Relaxed crystal structures

Mn3Rh4Ge (Im-3m), relaxed in r2SCAN+rVV10:
{"group": "Im-3m", "cell": {"a": 6.028}, "sites": [["Ge", "2a", 0, 0, 0], ["Mn", "6b", 0, 0.5, 0.5], ["Rh", "8c", 0.25, 0.25, 0.25]]}

Mn4Rh3Pt (I4/mmm), relaxed in r2SCAN+rVV10:
{"group": "I4/mmm", "cell": {"a": 5.542, "c": 7.188}, "sites": [["Mn", "8f", 0.25, 0.25, 0.25], ["Rh", "2a", 0, 0, 0], ["Rh", "4c", 0, 0.5, 0], ["Pt", "2b", 0, 0, 0.5]]}

Mn8Rh7Cu (Pm-3m), relaxed in r2SCAN+rVV10:
{"group": "Pm-3m", "cell": {"a": 6.028}, "sites": [["Cu", "1a", 0, 0, 0], ["Rh", "1b", 0.5, 0.5, 0.5], ["Rh", "3c", 0, 0.5, 0.5], ["Rh", "3d", 0.5, 0, 0], ["Mn", "8g", 0.2477, 0.2477, 0.2477]]}

Mn7Rh8Sb (Pm-3m), relaxed in r2SCAN+rVV10:
{"group": "Pm-3m", "cell": {"a": 6.099}, "sites": [["Sb", "1a", 0, 0, 0], ["Mn", "1b", 0.5, 0.5, 0.5], ["Mn", "3c", 0, 0.5, 0.5], ["Mn", "3d", 0.5, 0, 0], ["Rh", "8g", 0.2511, 0.2511, 0.2511]]}

Mn7Rh8P (Pm-3m), relaxed in r2SCAN+rVV10:
{"group": "Pm-3m", "cell": {"a": 6.02}, "sites": [["P", "1a", 0, 0, 0], ["Mn", "1b", 0.5, 0.5, 0.5], ["Mn", "3c", 0, 0.5, 0.5], ["Mn", "3d", 0.5, 0, 0], ["Rh", "8g", 0.2421, 0.2421, 0.2421]]}

Mn7Rh8S (Pm-3m), relaxed in r2SCAN+rVV10:
{"group": "Pm-3m", "cell": {"a": 6.04}, "sites": [["S", "1a", 0, 0, 0], ["Mn", "1b", 0.5, 0.5, 0.5], ["Mn", "3c", 0, 0.5, 0.5], ["Mn", "3d", 0.5, 0, 0], ["Rh", "8g", 0.2436, 0.2436, 0.2436]]}
